Relaxed structures: Pnma Sb2Se3(100) on P21/c TaON(111)

2 cells of Sb2Se3(100) on 2 of TaON(111), with [010] along [10-1]; the film is strained by +3.4% and −3.3% in the plane and +0.1% along its normal. The learned potential PET-MAD placed the film on the substrate, for up to three pairs of terminations. DFT then relaxed up to 6 Å on each side of the interface, with the rest of the substrate held and the rest of the film rigid, and the same atoms of each slab alone.

The interface (56 N, 56 O, 32 Sb, 48 Se and 56 Ta atoms), relaxed in r2SCAN+rVV10:
248
Lattice="4.0817 6.5724 0 -10.044 6.5724 0 0 0 57.6" pbc="T T F"
O -1.153 1.252 7.138
O -4.134 7.824 7.138
N -7.026 8.486 7.339
N 0.037 8.486 7.339
O -9.031 6.114 7.465
O -1.968 6.114 7.465
N -5.738 5.186 7.56
N 1.325 5.186 7.56
Ta -3.998 6.147 8.088
Ta 3.065 6.147 8.088
Ta -7.304 6.607 8.053
Ta -0.241 6.607 8.053
Ta -2.244 2.42 8.315
Ta 1.749 3.251 8.29
Ta -5.225 8.993 8.315
Ta -1.232 9.823 8.29
N -3.519 4.091 8.631
N -6.5 10.664 8.631
O -0.311 3.184 8.703
O -3.292 9.756 8.703
N -5.484 7.248 9.177
N 1.579 7.248 9.177
O -8.288 7.982 9.362
O -1.226 7.982 9.362
O -7.597 5.623 9.798
O -0.534 5.623 9.798
N -3.35 6.269 10.02
N 3.713 6.269 10.02
O -5.471 3.898 10.241
O 1.592 3.898 10.241
N -2.194 2.898 10.411
N -5.176 9.471 10.411
Ta -0.428 3.874 10.779
Ta -3.572 4.359 10.76
Ta -3.41 10.447 10.779
Ta -6.553 10.932 10.76
Ta -8.65 6.983 11.066
Ta -1.587 6.983 11.066
Ta -4.776 7.443 11.07
Ta 2.287 7.443 11.07
N -0.013 1.858 11.413
N -2.994 8.431 11.413
O -6.759 7.419 11.595
O 0.303 7.419 11.595
N -1.863 5.051 11.821
N -4.844 11.623 11.821
O -4.64 5.738 12.078
O 2.423 5.738 12.078
O -4.044 3.359 12.509
O -7.025 9.931 12.509
N 0.247 4.057 12.748
N -2.734 10.629 12.748
O -1.926 1.705 13.014
O -4.907 8.277 13.014
N -8.681 7.259 13.169
N -1.618 7.259 13.169
Ta -0.031 2.146 13.515
Ta -3.013 8.719 13.515
Ta -6.886 8.227 13.563
Ta 0.177 8.227 13.563
Ta -5.075 4.742 13.808
Ta 1.988 4.742 13.808
Ta -1.202 5.234 13.76
Ta -4.183 11.806 13.76
N -6.47 6.202 14.153
N 0.593 6.202 14.153
O -3.181 5.183 14.309
O -6.162 11.756 14.309
N 1.71 2.832 14.575
N -1.272 9.404 14.575
O -1.063 3.529 14.814
O -4.044 10.102 14.814
O -0.46 1.133 15.25
O -3.441 7.705 15.25
N -6.213 8.403 15.489
N 0.85 8.403 15.489
O -8.386 6.051 15.755
O -1.323 6.051 15.755
N -5.097 5.033 15.911
N 1.966 5.033 15.911
Ta -3.302 6.001 16.304
Ta -6.491 6.493 16.256
Ta 0.572 6.493 16.256
Ta -6.283 12.574 16.304
Ta -1.491 2.516 16.549
Ta -4.472 9.089 16.549
Ta -7.662 9.58 16.501
Ta -0.599 9.58 16.501
N -2.885 3.976 16.894
N -5.866 10.548 16.894
O 0.403 2.958 17.05
O -2.578 9.53 17.05
N -4.75 7.178 17.316
N 2.313 7.178 17.316
O -7.523 7.876 17.555
O -0.46 7.876 17.555
O -6.919 5.479 17.991
O 0.143 5.479 17.991
N -2.629 6.177 18.23
N -5.61 12.75 18.23
O -4.802 3.826 18.496
O 2.261 3.826 18.496
N -1.513 2.807 18.652
N -4.494 9.38 18.652
Ta 0.282 3.775 19.045
Ta -2.907 4.267 18.997
Ta -2.699 10.348 19.045
Ta -5.888 10.839 18.997
Ta -1.096 0.782 19.242
Ta -4.077 7.354 19.242
Ta -7.951 6.863 19.29
Ta -0.888 6.863 19.29
N 0.699 1.75 19.636
N -2.282 8.322 19.636
O -6.056 7.304 19.791
O 1.007 7.304 19.791
N -1.166 4.952 20.057
N -4.147 11.525 20.057
O -3.939 5.65 20.296
O 3.124 5.65 20.296
O -3.334 3.268 20.732
O -6.323 9.841 20.716
N 0.943 3.963 20.98
N -2.021 10.535 20.973
O -1.224 1.599 21.217
O -4.198 8.17 21.209
N -7.977 7.145 21.388
N -0.905 7.149 21.393
Ta -6.186 8.133 21.73
Ta -2.305 8.598 21.734
Ta 0.663 2.023 21.753
Ta 0.893 8.128 21.774
Ta -4.405 4.647 22.031
Ta 2.637 4.637 22.026
Ta -7.541 5.14 21.995
Ta -0.505 5.133 22.012
N -5.775 6.123 22.374
N 1.267 6.105 22.406
O -2.509 5.123 22.548
O -5.477 11.669 22.531
N -7.608 9.293 22.766
N -0.528 9.3 22.788
O -0.382 3.416 23.029
O -3.36 9.979 22.989
O 0.265 1.022 23.429
O -2.702 7.606 23.429
N -5.476 8.343 23.625
N -2.467 1.722 23.686
N 2.612 4.902 24.14
O -7.656 5.847 24.09
O -0.613 5.863 24.104
N -4.486 4.936 24.156
Ta -2.691 5.773 24.515
Ta 1.268 6.497 24.511
Ta -5.74 6.593 24.474
Ta -5.603 12.3 24.457
Ta -3.977 2.868 24.716
Ta -3.66 8.984 24.74
Ta -6.951 9.423 24.692
Ta -0.692 2.406 24.799
O 1.112 2.873 25.235
N -2.268 3.879 25.153
N -5.2 10.395 25.237
O -1.948 9.491 25.308
N 3.236 7.013 25.495
N -3.954 7.112 25.485
O -6.806 7.765 25.697
O 0.208 7.796 25.674
Se 1.041 5.678 27.322
Se -0.983 2.624 27.54
Sb 3.471 6.595 27.791
Sb 1.592 3.183 28.126
Se -2.58 6.136 28.173
Se -0.549 9.549 28.217
Se -7.641 6.987 29.328
Se -5.62 10.319 29.312
Sb -0.748 7.33 29.646
Sb -2.817 4.051 29.777
Sb -5.05 7.684 30.2
Sb -2.838 10.859 30.335
Se 0.827 3.717 30.534
Se 2.878 6.977 30.464
Se -2.476 8.348 31.422
Se -4.577 5.132 31.473
Sb -8.767 7.646 31.614
Sb -6.708 11.025 31.603
Se -6.058 8.32 32.473
Se -4.013 11.579 32.52
Se -2.023 3.388 33.357
Se 0.018 6.674 33.357
Sb -2.567 6.01 34.179
Sb -0.526 9.296 34.179
Se 1.541 3.366 34.345
Se 3.582 6.652 34.345
Se -5.252 5.434 35.244
Se -3.212 8.72 35.244
Sb -0.695 2.482 35.481
Sb 1.346 5.768 35.481
Sb -6.252 8.408 36.308
Sb -4.211 11.694 36.308
Se -1.672 5.438 36.548
Se 0.369 8.725 36.548
Se -8.474 7.51 37.458
Se -6.433 10.796 37.458
Sb -4.359 4.876 37.62
Sb -2.319 8.162 37.62
Se -4.91 7.492 38.426
Se -2.869 10.778 38.426
Se -0.907 2.557 39.363
Se 1.134 5.843 39.363
Sb 1.681 3.231 40.187
Sb 3.721 6.517 40.187
Se -2.432 5.871 40.348
Se -0.391 9.157 40.348
Se -7.715 7.089 41.252
Se -5.674 10.376 41.252
Sb -2.239 3.47 41.482
Sb -0.198 6.757 41.482
Sb -4.686 7.405 42.317
Sb -2.645 10.691 42.317
Se 0.787 3.796 42.559
Se 2.828 7.082 42.559
Se -4.5 5.012 43.459
Se -2.459 8.298 43.459
Sb -8.605 7.66 43.625
Sb -6.564 10.946 43.625
Se -6.021 8.318 44.438
Se -3.981 11.604 44.438
Se -2.023 3.388 45.365
Se 0.018 6.674 45.365
Sb -2.578 6.04 46.216
Sb -0.537 9.326 46.216
Se 1.573 3.37 46.427
Se 3.614 6.656 46.427
Se -5.247 5.411 47.271
Se -3.206 8.698 47.271
Sb -0.736 2.532 47.497
Sb 1.305 5.819 47.497
Se -1.646 5.433 48.548
Sb -6.447 8.518 48.524
Se 0.395 8.719 48.548
Sb -4.406 11.804 48.524
Sb -4.423 4.905 49.65
Sb -2.383 8.191 49.65
Se -8.563 7.558 49.755
Se -6.522 10.845 49.755
Se -4.905 7.486 50.518
Se -2.864 10.772 50.518

The strained slab of Pnma Sb2Se3(100) alone (32 Sb and 48 Se atoms), relaxed in r2SCAN+rVV10:
80
Lattice="4.0817 6.5724 0 -10.044 6.5724 0 0 0 38.4" pbc="T T F"
Se -1.009 2.63 7.632
Se 1.032 5.916 7.633
Se -2.61 5.966 8.373
Se -0.569 9.252 8.374
Sb 1.513 3.329 8.479
Sb 3.554 6.616 8.479
Sb -2.548 3.652 9.623
Sb -0.508 6.937 9.623
Se -7.795 7.154 9.572
Se -5.755 10.441 9.572
Sb -4.815 7.513 10.612
Sb -2.774 10.799 10.612
Se 0.709 3.821 10.861
Se 2.749 7.108 10.862
Se -4.55 5.075 11.676
Se -2.51 8.361 11.677
Sb -8.712 7.719 11.919
Sb -6.671 11.006 11.92
Se -6.082 8.355 12.748
Se -4.042 11.641 12.748
Se -2.127 3.448 13.634
Se -0.086 6.735 13.634
Sb -2.671 6.071 14.456
Sb -0.63 9.357 14.456
Se 1.437 3.427 14.622
Se 3.478 6.713 14.622
Se -5.356 5.495 15.521
Se -3.315 8.781 15.521
Sb -0.799 2.542 15.759
Sb 1.242 5.829 15.759
Sb -6.356 8.469 16.585
Sb -4.315 11.755 16.585
Se -1.775 5.499 16.825
Se 0.266 8.785 16.825
Se -8.578 7.571 17.735
Se -6.537 10.857 17.735
Sb -4.463 4.937 17.897
Sb -2.422 8.223 17.897
Se -5.013 7.553 18.704
Se -2.973 10.839 18.704
Se -1.011 2.618 19.64
Se 1.03 5.904 19.64
Sb 1.577 3.292 20.464
Sb 3.618 6.578 20.464
Se -2.536 5.932 20.625
Se -0.495 9.218 20.625
Se -7.819 7.15 21.53
Se -5.778 10.436 21.53
Sb -2.342 3.531 21.759
Sb -0.302 6.817 21.759
Sb -4.79 7.465 22.594
Sb -2.749 10.752 22.594
Se 0.683 3.856 22.836
Se 2.724 7.143 22.836
Se -4.604 5.073 23.736
Se -2.563 8.359 23.736
Sb -8.709 7.72 23.902
Sb -6.668 11.007 23.902
Se -6.125 8.379 24.715
Se -4.084 11.665 24.715
Se -2.127 3.448 25.642
Se -0.086 6.735 25.642
Sb -2.682 6.101 26.493
Sb -0.641 9.387 26.493
Se 1.469 3.43 26.704
Se 3.51 6.717 26.704
Se -5.35 5.472 27.548
Se -3.31 8.758 27.548
Sb -0.84 2.593 27.774
Sb 1.201 5.879 27.774
Se -1.75 5.493 28.825
Sb -6.551 8.579 28.801
Se 0.291 8.78 28.825
Sb -4.51 11.865 28.801
Sb -4.527 4.965 29.927
Sb -2.486 8.252 29.927
Se -8.667 7.619 30.032
Se -6.626 10.905 30.032
Se -5.009 7.547 30.795
Se -2.968 10.833 30.795
